Relaxed structures from a DFT study of these cases:
- rutile TiO2 with 1 Y for Ti and 1 P for Ti in 8 formula units; lowest arrangement found, stress-free
- anatase TiO2 with 1 Y for Ti and 1 P for Ti in 8 formula units; lowest arrangement found, stress-free
- α-PbO2-type TiO2 with 1 Y for Ti and 1 P for Ti in 8 formula units; lowest arrangement found, stress-free

They can include metastable forms, forms that only their symmetry keeps from distorting, and reference structures, such as a clean host or a free molecule. Many lattices were held, and may come from another functional. Learned potentials proposed many of the starting structures, and made any amorphous part.

A crystal, started in the rutile structure (16 O, 1 P, 6 Ti and 1 Y atoms), relaxed in PBEsol with the lattice free:
24
Lattice="4.682 4.5794 -0.0149 4.8039 -4.7012 -0.1486 -4.6374 -0.0253 -5.9412" pbc="T T T"
O -1.486 -1.294 -5.892
O 1.325 1.453 -5.913
O 3.866 0.837 -4.587
Y 2.57 -2.719 -4.49
O 1.115 -0.949 -4.455
Ti 2.264 2.497 -4.513
O 0.833 3.745 -4.333
O -0.61 0.583 -3.975
P 0.633 -0.032 -3.281
Ti 4.596 -0.047 -3.137
O 1.575 1.185 -3.08
O 3.05 3.055 -2.979
O 1.362 -3.316 -2.768
O 3.296 -1.398 -2.827
O 0.645 -0.763 -1.92
Ti 2.294 -2.367 -1.479
O 3.817 0.826 -1.476
Ti 2.448 2.269 -1.467
O 5.657 -1.05 -1.432
O 3.61 -3.593 -1.296
Ti 4.628 -4.543 -0.204
Ti 4.796 -0.118 -0.21
O 1.38 1.214 -0.197
O 3.349 3.121 -0.116

A crystal, started in the rutile structure (16 O, 1 P, 6 Ti and 1 Y atoms), relaxed in r2SCAN+rVV10 with the lattice free:
24
Lattice="4.6848 4.5686 -0.0166 4.7959 -4.6789 -0.1492 -4.6338 -0.0297 -5.9541" pbc="T T T"
O -1.485 -1.285 -5.902
O 1.327 1.452 -5.93
O 3.862 0.848 -4.597
Y 2.564 -2.722 -4.501
O 1.117 -0.942 -4.461
Ti 2.285 2.483 -4.517
O 0.84 3.732 -4.348
O -0.594 0.579 -3.974
P 0.642 -0.033 -3.289
Ti 4.599 -0.052 -3.14
O 1.579 1.176 -3.087
O 3.047 3.058 -2.982
O 1.354 -3.304 -2.772
O 3.293 -1.386 -2.839
O 0.651 -0.763 -1.937
Ti 2.28 -2.35 -1.484
O 3.813 0.831 -1.478
Ti 2.449 2.266 -1.469
O 5.645 -1.039 -1.443
O 3.602 -3.574 -1.314
Ti 4.609 -4.516 -0.206
Ti 4.795 -0.111 -0.206
O 1.374 1.21 -0.203
O 3.347 3.118 -0.114

A crystal, started in the rutile structure (16 O, 1 P, 6 Ti and 1 Y atoms), relaxed in LDA with the lattice free:
24
Lattice="4.6521 4.5227 -0.0199 4.7497 -4.6187 -0.1444 -4.5952 -0.0314 -5.8923" pbc="T T T"
O 1.316 1.449 -5.858
O -1.461 -1.263 -5.849
O 3.819 0.863 -4.554
Y 2.501 -2.727 -4.456
Ti 2.303 2.447 -4.476
O 1.114 -0.943 -4.421
O 0.865 3.724 -4.303
O -0.586 0.583 -3.952
P 0.64 -0.035 -3.249
Ti 4.558 -0.047 -3.113
O 1.576 1.178 -3.047
O 3.05 3.043 -2.953
O 3.256 -1.373 -2.821
O 1.316 -3.254 -2.724
O 0.65 -0.76 -1.89
Ti 2.257 -2.301 -1.468
O 3.779 0.828 -1.463
Ti 2.411 2.262 -1.456
O 5.606 -1.018 -1.445
O 3.555 -3.539 -1.292
Ti 4.564 -4.483 -0.199
Ti 4.755 -0.085 -0.207
O 1.356 1.196 -0.226
O 3.321 3.072 -0.089

A crystal, started in the columbite structure (16 O, 1 P, 6 Ti and 1 Y atoms), loosely relaxed in PBEsol with the lattice free:
24
Lattice="0.0133 -0.0179 4.8494 4.6378 5.5558 -0.0078 -4.7215 5.625 -0.0323" pbc="T T T"
O 0.888 3.402 0
O -1.571 2.285 0.303
O 3.536 4.957 0.297
O -1.163 5 0.42
Ti -2.505 3.817 1.126
Ti 2.463 3.812 1.145
Y 0.117 1.341 1.205
Ti 0.142 6.321 1.282
O -3.589 5.031 1.959
O 1.136 7.721 1.982
O 1.049 4.946 2.132
O 1.698 2.233 2.515
O -1.077 9.226 2.499
O -1.26 3.416 2.733
O -1.173 6.239 2.88
O 3.544 6.28 2.946
Ti -0.049 10.249 3.514
P -2.266 7.076 3.609
Ti 2.264 7.391 3.576
Ti -0.073 4.451 3.774
O -3.382 6.215 4.261
O 1.122 9.087 4.384
O 0.973 6.184 4.495
O -1.574 7.809 4.811

A crystal, started in the columbite structure (16 O, 1 P, 6 Ti and 1 Y atoms), loosely relaxed in PBEsol with the lattice free:
24
Lattice="-0.4028 -0.0335 4.9318 4.6586 5.6172 -0.4087 -4.6761 5.6316 0.335" pbc="T T T"
O 3.524 5.017 -0.019
O -1.102 8.045 0.652
Ti 2.271 3.966 1.032
Ti -0.181 1.065 1.228
Ti 0.033 6.796 1.192
Ti -2.326 4.833 1.373
O 1.008 2.362 1.68
O 1.004 5.052 1.935
O 3.462 6.212 2.31
O -1.359 3.695 2.432
O -1.233 6.174 2.446
O 1.198 7.784 2.43
O -3.662 5.306 2.61
O -1.44 9.114 2.94
Ti -0.206 4.679 3.416
Ti -0.498 10.527 3.643
Y -2.629 7.269 3.828
P 1.547 7.788 3.93
O 0.897 3.567 4.337
O 0.743 6.574 4.506
O 1.008 9.131 4.549
O -1.674 2.07 4.853
O -1.388 5.37 4.962
O -3.955 6.05 5.165

A crystal, started in the columbite structure (16 O, 1 P, 6 Ti and 1 Y atoms), loosely relaxed in PBEsol with the lattice free:
24
Lattice="-0.0979 -0.1353 5.0009 4.5516 5.4511 -0.242 -4.7587 5.6219 -0.0611" pbc="T T T"
O -1.101 4.976 0.184
O -1.3 2.177 0.324
O 3.589 4.566 0.459
O -1.431 7.626 0.485
Ti 2.039 3.55 1.118
Ti -0.101 6.547 1.062
Ti -0.264 0.992 1.275
Ti -2.364 3.936 1.355
O 1.057 2.137 1.91
O -3.399 5.224 1.898
O 1.117 7.774 1.867
O 1.06 4.786 1.984
O 3.233 6.281 2.49
O -0.895 6.075 2.677
O -1.386 3.482 2.921
O -1.191 9.144 3.034
Ti 2.113 7.307 3.453
Ti -0.027 4.598 3.637
Y -2.612 6.917 3.586
P -0.353 9.748 4.134
O -4.311 5.758 4.369
O 0.96 6.111 4.448
O 1.142 3.294 4.502
O 0.881 8.85 4.473

A crystal, started in the columbite structure (Ti6YPO16), relaxed in PBEsol with the lattice free:
{"group": "C2", "cell": {"a": 9.08, "b": 11.777, "c": 4.875, "beta": 96.33}, "sites": [["O", "4c", 0.0954, 0.4226, 0.2415], ["O", "4c", 0.1109, 0.5797, 0.7463], ["O", "4c", 0.1178, 0.2962, 0.8519], ["O", "4c", 0.1215, 0.0568, 0.8431], ["O", "4c", 0.127, 0.1857, 0.3458], ["O", "4c", 0.14, 0.7236, 0.2485], ["O", "4c", 0.141, 0.793, 0.7396], ["O", "4c", 0.1416, 0.9507, 0.3683], ["P", "2a", 0, 0.3634, 0], ["Ti", "2b", 0, 0.0874, 0.5], ["Ti", "2b", 0, 0.6703, 0.5], ["Ti", "4c", 0.2348, 0.3394, 0.5135], ["Ti", "4c", 0.2457, 0.1572, 0.0429], ["Y", "2a", 0, 0.8904, 0]]}

A crystal, started in the columbite structure (Ti6YPO16), loosely relaxed in r2SCAN+rVV10 with the lattice free:
{"group": "C2", "cell": {"a": 9.08, "b": 11.721, "c": 4.881, "beta": 96.18}, "sites": [["O", "4c", 0.0954, 0.4242, 0.2394], ["O", "4c", 0.1122, 0.5779, 0.7459], ["O", "4c", 0.1169, 0.2977, 0.8527], ["O", "4c", 0.1216, 0.0567, 0.8428], ["O", "4c", 0.1265, 0.1864, 0.3464], ["O", "4c", 0.14, 0.7224, 0.2482], ["O", "4c", 0.1414, 0.7924, 0.7382], ["O", "4c", 0.1418, 0.9509, 0.368], ["P", "2a", 0, 0.3653, 0], ["Ti", "2b", 0, 0.087, 0.5], ["Ti", "2b", 0, 0.6681, 0.5], ["Ti", "4c", 0.2336, 0.34, 0.5129], ["Ti", "4c", 0.2458, 0.1568, 0.0428], ["Y", "2a", 0, 0.89, 0]]}

A crystal, started in the columbite structure (Ti6YPO16), loosely relaxed in LDA with the lattice free:
{"group": "C2", "cell": {"a": 9.017, "b": 11.519, "c": 4.842, "beta": 96.27}, "sites": [["O", "4c", 0.0971, 0.4253, 0.2425], ["O", "4c", 0.1121, 0.5755, 0.7443], ["O", "4c", 0.1184, 0.2981, 0.8516], ["O", "4c", 0.1206, 0.0561, 0.8441], ["O", "4c", 0.1268, 0.1879, 0.346], ["O", "4c", 0.1396, 0.7226, 0.2463], ["O", "4c", 0.1396, 0.9523, 0.3698], ["O", "4c", 0.1403, 0.7917, 0.7367], ["P", "2a", 0, 0.3663, 0], ["Ti", "2b", 0, 0.0856, 0.5], ["Ti", "2b", 0, 0.6685, 0.5], ["Ti", "4c", 0.2332, 0.3399, 0.5149], ["Ti", "4c", 0.2463, 0.1566, 0.0451], ["Y", "2a", 0, 0.8892, 0]]}
